Relaxed structures from a DFT study of the gas-phase reaction MoOCl4 + SiF(OH)(OSiH3)2 → MoO(OSiF(OSiH3)2)Cl3 + HCl; second reactant: a molecular model of a silanol beside a fluoride, surface modeled: silica

They can include metastable forms and fragments. Learned potentials proposed many of the starting structures.

A free molecule (3 Cl, 1 F, 6 H, 1 Mo, 4 O and 3 Si atoms, singlet), relaxed in ωB97X-D3(BJ):
18
pbc="F F F"
Mo 0.003 2.323 -0.617
Cl -0.299 0.518 -2.063
Cl 0.917 3.453 1.14
Cl 2.014 2.558 -1.662
O -0.943 3.454 -1.311
O -1.111 1.423 0.562
Si -0.434 0.104 1.287
F -0.483 0.308 2.848
O 1.097 0.176 0.758
Si 2.206 -0.913 0.149
H 1.476 -2.059 -0.44
H 3.015 -0.213 -0.866
H 3.051 -1.374 1.276
O -1.187 -1.246 0.904
Si -2.128 -1.966 -0.255
H -3.04 -0.959 -0.843
H -2.901 -3.029 0.427
H -1.254 -2.558 -1.293

The reactants' complex (4 Cl, 1 F, 7 H, 1 Mo, 4 O and 3 Si atoms, singlet), relaxed in ωB97X-D3(BJ):
20
pbc="F F F"
Mo -1.486 -1.423 1.606
Cl -1.366 0.496 2.843
Cl -0.245 -2.468 3.231
Cl -0.937 -3.113 0.179
Cl -1.957 -0.117 -0.223
O -2.984 -1.905 2.023
O 0.757 -0.718 1.034
H 1.387 -1.134 1.635
Si 1.391 0.058 -0.291
F 2.959 -0.005 -0.042
O 0.898 1.576 -0.337
Si 0.387 2.87 0.551
H 0.924 2.769 1.929
H 0.91 4.089 -0.11
H -1.093 2.896 0.571
O 1.053 -0.731 -1.634
Si 0.056 -0.773 -2.95
H -0.625 0.534 -3.105
H -0.935 -1.858 -2.778
H 0.905 -1.043 -4.134
